Relaxed structures: P42/mnm MgSb2O6(001) on P3221 SiO2(10-11)

3 cells of MgSb2O6(001) on 2 of SiO2(10-11), with [100] along [1-210]; the film is strained by +4.8% and −1.9% in the plane and −0.7% along its normal. The learned potential PET-MAD placed the film on the substrate, for up to three pairs of terminations. DFT then relaxed up to 6 Å on each side of the interface, with the rest of the substrate held and the rest of the film rigid, and the same atoms of each slab alone.

The interface (12 Mg, 144 O, 24 Sb and 36 Si atoms), relaxed in r2SCAN+rVV10:
216
Lattice="4.874 0 0 0 13.6808 0 0 0 51.2" pbc="T T F"
O 3.217 0.142 6.89
O 0.78 6.982 6.89
O 3.18 5.485 7.037
O 0.743 12.325 7.037
Si 2.142 6.693 7.5
Si 4.579 13.533 7.5
O 1.702 3.316 7.622
O 4.139 10.157 7.622
Si 2.88 4.304 8.08
Si 0.443 11.144 8.08
O 0.51 1.047 8.234
O 2.947 7.887 8.234
Si 0.67 2.579 8.628
O 4.133 3.442 8.644
Si 3.107 9.419 8.628
O 1.696 10.282 8.644
O 1.983 5.482 9.079
O 4.42 12.323 9.079
O 1.455 2.608 10.077
O 3.892 9.449 10.077
O 3.413 0.697 10.448
O 0.976 7.538 10.448
Si 1.172 5.924 10.469
Si 3.609 12.764 10.469
O 4.59 5.261 10.67
O 2.153 12.101 10.67
Si 2.519 1.904 11.087
Si 0.082 8.745 11.087
O 2.13 5.372 11.645
O 4.567 12.213 11.645
O 3.544 3.045 11.666
O 1.107 9.886 11.666
Si 3.569 4.657 11.793
Si 1.132 11.497 11.793
O 1.675 1.264 12.303
O 4.112 8.105 12.303
O 4.112 5.041 13.261
O 1.675 11.881 13.261
Si 1.132 1.648 13.771
Si 3.569 8.488 13.771
O 1.107 3.26 13.898
O 3.544 10.1 13.898
O 4.529 1.033 13.966
O 2.092 7.874 13.966
Si 0.173 4.455 14.442
Si 2.61 11.295 14.442
O 2.092 1.036 14.919
O 4.529 7.876 14.919
O 1.107 5.65 14.987
O 3.544 12.49 14.987
Si 3.569 0.421 15.114
Si 1.132 7.262 15.114
O 4.112 3.869 15.624
O 1.675 10.709 15.624
O 4.112 0.805 16.582
O 1.675 7.645 16.582
Si 3.569 4.253 17.092
Si 1.132 11.093 17.092
O 3.544 5.864 17.219
O 1.107 12.705 17.219
O 2.092 3.638 17.287
O 4.529 10.478 17.287
Si 0.173 0.219 17.764
Si 2.61 7.059 17.764
O 4.529 3.641 18.241
O 2.092 10.481 18.241
O 1.107 1.414 18.309
O 3.544 8.255 18.309
Si 1.132 3.026 18.436
Si 3.569 9.866 18.436
O 1.675 6.474 18.946
O 4.112 13.314 18.946
O 1.675 3.41 19.904
O 4.112 10.25 19.904
Si 3.623 0.006 20.436
Si 1.154 6.847 20.437
O 3.578 1.621 20.5
O 1.091 8.463 20.568
O 4.583 6.189 20.714
O 2.165 13.048 20.663
Si 2.605 2.772 21.062
Si 0.181 9.691 21.086
O 3.519 3.96 21.641
O 2.144 6.268 21.572
O 4.606 13.122 21.586
O 1.114 10.87 21.674
Si 3.571 5.565 21.818
Si 1.197 12.488 21.83
O 1.672 2.086 22.199
O 4.051 9.149 22.227
O 4.005 5.841 23.347
O 1.747 12.892 23.293
O 1.145 4.16 23.63
Si 1.154 2.537 23.656
Si 3.459 9.48 23.678
O 1.976 8.828 23.77
O 4.588 1.891 24.007
O 3.443 11.05 23.989
Si 0.186 5.211 24.413
Si 2.522 12.255 24.592
O 4.37 8.655 24.735
O 2.127 2.04 24.844
Si 1.026 8.138 24.836
O 1.034 6.526 24.89
O 3.545 13.44 25.146
Si 3.569 1.401 25.173
O 4.341 4.348 25.581
O 1.414 11.642 25.586
O 1.376 8.576 26.401
O 4.006 1.907 26.688
O 1.529 0.242 27.034
O 1.763 4.561 27.019
O 3.516 6.598 26.984
O 3.902 11.171 26.962
Sb 0.43 12.411 27.125
Sb 0.269 3.475 27.154
Sb 0.031 7.686 27.419
Mg 2.641 0.959 28.531
Mg 2.634 5.516 28.523
Mg 2.971 10.507 28.571
O 1.111 2.42 28.666
O 4.19 4.223 28.68
O 1.266 11.544 28.716
O 4.239 13.309 28.695
O 1.154 6.976 28.796
O 4.284 8.899 28.766
O 1.789 0.144 30.246
O 3.635 1.999 30.216
Sb 0.276 3.311 30.226
O 1.763 4.689 30.246
O 3.666 6.595 30.247
Sb 0.302 12.505 30.224
O 1.804 9.25 30.258
O 3.715 11.128 30.303
Sb 0.302 7.943 30.351
Sb 2.732 1.072 31.717
O 1.221 2.406 31.7
O 4.216 4.274 31.682
Sb 2.734 5.616 31.713
O 1.237 6.965 31.747
Sb 2.709 10.215 31.731
O 1.239 11.559 31.696
O 4.229 13.421 31.704
O 4.216 8.87 31.756
O 1.831 0.183 33.276
O 3.621 1.964 33.276
Mg 0.288 3.354 33.275
O 1.831 4.743 33.276
O 3.621 6.525 33.276
Mg 0.288 7.914 33.275
O 1.831 9.304 33.276
O 3.621 11.085 33.276
Mg 0.288 12.474 33.275
Sb 2.726 1.074 34.823
O 1.239 2.431 34.849
Sb 2.726 5.634 34.823
O 1.239 6.992 34.849
Sb 2.726 10.194 34.823
O 1.239 11.552 34.849
O 4.218 4.282 34.851
O 4.218 8.842 34.851
O 4.218 13.403 34.851
O 1.778 0.149 36.295
O 3.673 1.998 36.296
Sb 0.29 3.353 36.322
O 1.778 4.71 36.295
O 3.673 6.559 36.296
Sb 0.29 7.913 36.322
O 1.778 9.27 36.295
O 3.673 11.119 36.296
Sb 0.29 12.473 36.322
Mg 2.726 1.073 37.871
O 1.184 2.463 37.87
O 4.269 4.244 37.87
Mg 2.726 5.634 37.871
O 1.184 7.023 37.87
O 4.269 8.805 37.87
Mg 2.726 10.194 37.871
O 1.184 11.584 37.87
O 4.269 13.365 37.87
O 1.787 0.132 39.419
O 3.666 2.011 39.419
Sb 0.288 3.353 39.437
O 1.787 4.693 39.419
O 3.666 6.571 39.419
Sb 0.288 7.913 39.437
O 1.787 9.253 39.419
O 3.666 11.132 39.419
Sb 0.288 12.473 39.437
Sb 2.726 1.073 40.863
O 1.228 2.417 40.914
O 4.225 4.291 40.915
Sb 2.726 5.633 40.863
O 1.228 6.977 40.914
O 4.225 8.851 40.915
Sb 2.726 10.193 40.863
O 1.228 11.537 40.914
O 4.225 13.411 40.915
O 1.807 0.145 42.392
O 3.644 1.999 42.393
O 1.807 4.705 42.392
O 3.644 6.559 42.393
O 1.807 9.265 42.392
O 3.644 11.12 42.393
Mg 0.287 3.354 42.695
Mg 0.287 7.914 42.695
Mg 0.287 12.474 42.695
Sb 2.728 1.07 43.861
Sb 2.728 5.63 43.861
Sb 2.728 10.191 43.861
O 1.417 2.321 44.296
O 4.038 4.378 44.29
O 1.417 6.881 44.296
O 4.038 8.938 44.29
O 1.417 11.441 44.296
O 4.038 13.498 44.29

The strained slab of P42/mnm MgSb2O6(001) alone (12 Mg, 72 O and 24 Sb atoms), relaxed in r2SCAN+rVV10:
108
Lattice="4.874 0 0 0 13.6808 0 0 0 30.72" pbc="T T F"
O 1.592 0.038 6.633
O 3.86 2.116 6.632
O 1.592 4.598 6.633
O 3.859 6.676 6.632
O 1.592 9.158 6.633
O 3.86 11.236 6.632
Sb 0.288 3.357 7.076
Sb 0.288 7.917 7.076
Sb 0.288 12.477 7.076
Mg 2.725 1.077 8.252
Mg 2.725 5.637 8.252
Mg 2.725 10.197 8.252
O 1.204 2.433 8.54
O 4.246 4.281 8.54
O 1.204 6.993 8.54
O 4.246 8.841 8.54
O 1.204 11.553 8.54
O 4.246 13.401 8.54
O 1.783 0.138 10.028
O 3.667 2.015 10.028
O 1.784 4.698 10.028
O 3.667 6.575 10.028
O 1.783 9.259 10.028
O 3.667 11.136 10.028
Sb 0.288 3.357 10.077
Sb 0.288 7.917 10.077
Sb 0.288 12.477 10.077
Sb 2.725 1.077 11.5
O 1.231 2.417 11.512
O 4.219 4.298 11.512
Sb 2.725 5.637 11.5
O 1.231 6.977 11.512
O 4.219 8.858 11.512
Sb 2.725 10.197 11.5
O 1.231 11.537 11.512
O 4.219 13.418 11.512
O 1.83 0.186 13.063
O 3.62 1.968 13.062
Mg 0.287 3.357 13.062
O 1.83 4.747 13.063
O 3.62 6.528 13.062
Mg 0.287 7.918 13.062
O 1.83 9.307 13.063
O 3.62 11.088 13.062
Mg 0.287 12.478 13.062
Sb 2.726 1.077 14.61
O 1.238 2.435 14.635
O 4.218 4.286 14.638
Sb 2.726 5.638 14.61
O 1.238 6.995 14.635
O 4.218 8.846 14.638
Sb 2.726 10.198 14.61
O 1.238 11.555 14.635
O 4.218 13.406 14.638
O 1.777 0.153 16.082
O 3.673 2.002 16.083
Sb 0.289 3.356 16.109
O 1.777 4.713 16.082
O 3.673 6.562 16.083
Sb 0.289 7.917 16.109
O 1.777 9.273 16.082
O 3.673 11.122 16.083
Sb 0.289 12.477 16.109
Mg 2.726 1.077 17.657
O 1.184 2.467 17.657
O 4.268 4.248 17.656
Mg 2.726 5.637 17.657
O 1.184 7.027 17.657
O 4.268 8.808 17.656
Mg 2.726 10.197 17.657
O 1.184 11.587 17.657
O 4.268 13.368 17.656
O 1.786 0.136 19.205
O 3.665 2.015 19.205
Sb 0.288 3.356 19.223
O 1.786 4.696 19.205
O 3.665 6.575 19.205
Sb 0.288 7.917 19.223
O 1.786 9.256 19.205
O 3.665 11.135 19.205
Sb 0.288 12.477 19.223
Sb 2.725 1.076 20.649
Sb 2.725 5.636 20.649
Sb 2.725 10.197 20.649
O 1.227 2.42 20.7
O 4.225 4.294 20.701
O 1.227 6.98 20.7
O 4.225 8.855 20.701
O 1.227 11.541 20.7
O 4.225 13.415 20.701
O 1.807 0.148 22.179
O 3.644 2.002 22.179
O 1.807 4.708 22.179
O 3.644 6.563 22.179
O 1.807 9.268 22.179
O 3.644 11.123 22.179
Mg 0.286 3.357 22.481
Mg 0.286 7.917 22.481
Mg 0.286 12.477 22.481
Sb 2.727 1.074 23.648
Sb 2.727 5.634 23.648
Sb 2.727 10.194 23.648
O 1.416 2.324 24.082
O 4.038 4.381 24.077
O 1.416 6.884 24.082
O 4.038 8.941 24.077
O 1.416 11.445 24.082
O 4.038 13.502 24.077

The interface (12 Mg, 144 O, 24 Sb and 36 Si atoms), relaxed in r2SCAN+rVV10:
216
Lattice="4.874 0 0 0 13.6808 0 0 0 53.76" pbc="T T F"
O 4.256 2.595 7.455
O 1.819 9.435 7.455
Si 3.633 3.105 8.748
Si 1.196 9.945 8.748
O 3.651 4.836 8.947
O 1.214 11.677 8.947
O 2.072 2.795 9.136
O 4.509 9.635 9.136
Si 3.029 5.871 9.91
Si 0.592 12.712 9.91
O 1.151 0.482 10.006
O 3.588 7.322 10.006
O 4.458 2.668 10.144
O 2.021 9.509 10.144
Si 1.095 2.146 10.197
Si 3.532 8.986 10.197
O 1.733 5.514 10.753
O 4.17 12.354 10.753
O 1.631 2.411 11.704
O 4.068 9.251 11.704
Si 1.123 5.906 12.227
Si 3.56 12.747 12.227
O 3.544 0.659 12.33
O 4.487 5.304 12.322
O 1.107 7.499 12.33
O 2.05 12.145 12.322
Si 2.595 1.862 12.856
Si 0.158 8.702 12.856
O 2.075 5.252 13.342
O 4.512 12.092 13.342
O 3.544 3.045 13.401
O 1.107 9.886 13.401
Si 3.569 4.657 13.528
Si 1.132 11.497 13.528
O 1.675 1.264 14.038
O 4.112 8.105 14.038
O 4.112 5.041 14.996
O 1.675 11.881 14.996
Si 1.132 1.648 15.506
Si 3.569 8.488 15.506
O 1.107 3.26 15.633
O 3.544 10.1 15.633
O 4.529 1.033 15.701
O 2.092 7.874 15.701
Si 0.173 4.455 16.178
Si 2.61 11.295 16.178
O 2.092 1.036 16.654
O 1.107 5.65 16.723
O 4.529 7.876 16.654
O 3.544 12.49 16.723
Si 3.569 0.421 16.849
Si 1.132 7.262 16.849
O 4.112 3.869 17.359
O 1.675 10.709 17.359
O 4.112 0.805 18.318
O 1.675 7.645 18.318
Si 3.569 4.253 18.828
Si 1.132 11.093 18.828
O 2.092 3.638 19.023
O 3.544 5.864 18.954
O 4.529 10.478 19.023
O 1.107 12.705 18.954
Si 0.173 0.219 19.499
Si 2.61 7.059 19.499
O 1.107 1.414 20.044
O 4.529 3.641 19.976
O 3.544 8.255 20.044
O 2.092 10.481 19.976
Si 1.132 3.026 20.171
Si 3.569 9.866 20.171
O 1.675 6.474 20.681
O 4.112 13.314 20.681
O 1.675 3.41 21.639
O 4.112 10.25 21.639
Si 1.204 6.875 22.176
O 1.216 8.496 22.208
O 3.449 1.556 22.346
Si 3.834 13.667 22.279
O 4.591 6.348 22.462
Si 2.652 2.879 22.812
Si 0.206 9.623 22.768
O 2.666 12.753 22.887
O 3.702 4.043 23.18
O 0.235 13.374 23.228
O 2.153 6.228 23.305
O 1.067 10.815 23.379
Si 3.63 5.614 23.533
O 4.115 8.898 23.849
Si 1.367 12.35 23.762
O 1.624 2.671 24.003
O 3.997 5.833 25.089
O 4.364 2.008 25.253
Si 3.52 9.385 25.253
O 3.677 10.987 25.349
O 1.999 8.884 25.445
O 1.551 12.377 25.386
Si 0.97 2.64 25.459
O 0.867 4.123 26.113
O 1.93 1.676 26.303
Si 2.867 12.016 26.315
Si 3.5 1.345 26.449
Si 0.041 5.48 26.383
O 3.641 13.409 26.447
O 1.095 6.699 26.534
O 4.404 8.786 26.47
Si 1.076 8.306 26.658
O 3.963 5.284 27.711
O 4.123 1.917 27.809
O 2.734 11.291 27.805
O 1.562 8.982 28.032
O 4.046 8.014 29.045
Sb 3.085 9.703 28.988
O 1.452 6.579 29.142
O 4.6 13.161 29.121
O 1.823 1.897 29.2
Sb 3.405 0.906 29.331
Sb 3.193 6.056 29.278
O 4.134 10.656 30.421
O 2.554 4.505 30.544
Mg 1.079 2.949 30.631
Mg 0.726 7.732 30.577
O 2.1 9.211 30.618
Mg 0.694 12.429 30.617
O 4.295 6.249 30.838
O 2.434 13.509 30.818
O 4.229 1.784 30.873
O 4.834 4.015 32.247
Sb 3.279 5.286 32.247
O 1.81 6.721 32.221
O 4.686 8.575 32.219
Sb 3.212 9.94 32.166
O 1.73 11.285 32.198
Sb 3.266 0.778 32.309
O 1.822 2.151 32.317
O 4.75 13.122 32.302
O 2.274 9.011 33.648
O 4.182 10.846 33.643
O 4.218 1.717 33.75
Sb 0.819 3.062 33.739
O 2.332 4.404 33.712
O 4.214 6.271 33.697
Sb 0.818 7.621 33.7
Sb 0.831 12.177 33.73
O 2.317 13.519 33.752
Mg 3.262 0.784 35.272
O 1.721 2.174 35.273
O 4.805 3.955 35.273
Mg 3.262 5.345 35.272
O 1.721 6.734 35.273
O 4.805 8.515 35.273
Mg 3.262 9.905 35.272
O 1.721 11.294 35.273
O 4.805 13.076 35.273
O 4.213 1.707 36.846
Sb 0.826 3.064 36.82
O 2.318 4.416 36.848
O 4.213 6.267 36.846
Sb 0.826 7.625 36.82
O 2.318 8.976 36.848
O 4.213 10.827 36.846
Sb 0.826 12.185 36.82
O 2.318 13.537 36.848
Sb 3.264 0.785 38.32
O 1.774 2.14 38.293
O 4.752 3.989 38.292
Sb 3.264 5.346 38.32
O 1.774 6.7 38.293
O 4.752 8.549 38.292
Sb 3.264 9.906 38.32
O 1.774 11.26 38.293
O 4.752 13.109 38.292
O 4.158 1.675 39.867
Mg 0.826 3.065 39.868
O 2.369 4.454 39.867
O 4.158 6.235 39.867
Mg 0.826 7.625 39.868
O 2.369 9.014 39.867
O 4.158 10.796 39.867
Mg 0.826 12.185 39.868
O 2.369 13.575 39.867
Sb 3.263 0.785 41.434
O 1.766 2.127 41.416
O 4.761 4.006 41.416
Sb 3.263 5.346 41.434
O 1.766 6.687 41.416
O 4.761 8.566 41.416
Sb 3.263 9.906 41.434
O 1.766 11.247 41.416
O 4.761 13.126 41.416
O 4.202 1.722 42.911
Sb 0.826 3.066 42.86
O 2.325 4.408 42.912
O 4.202 6.282 42.911
Sb 0.826 7.626 42.86
O 2.325 8.968 42.912
O 4.202 10.842 42.911
Sb 0.826 12.186 42.86
O 2.325 13.528 42.912
O 1.745 2.139 44.39
O 4.781 3.994 44.389
O 1.745 6.699 44.39
O 4.781 8.554 44.389
O 1.745 11.26 44.39
O 4.781 13.114 44.389
Mg 3.261 0.785 44.692
Mg 3.261 5.345 44.692
Mg 3.261 9.905 44.692
Sb 0.828 3.068 45.858
Sb 0.828 7.628 45.858
Sb 0.828 12.188 45.858
O 4.391 1.817 46.293
O 2.138 4.321 46.287
O 4.391 6.378 46.293
O 2.138 8.881 46.287
O 4.391 10.938 46.293
O 2.138 13.441 46.287
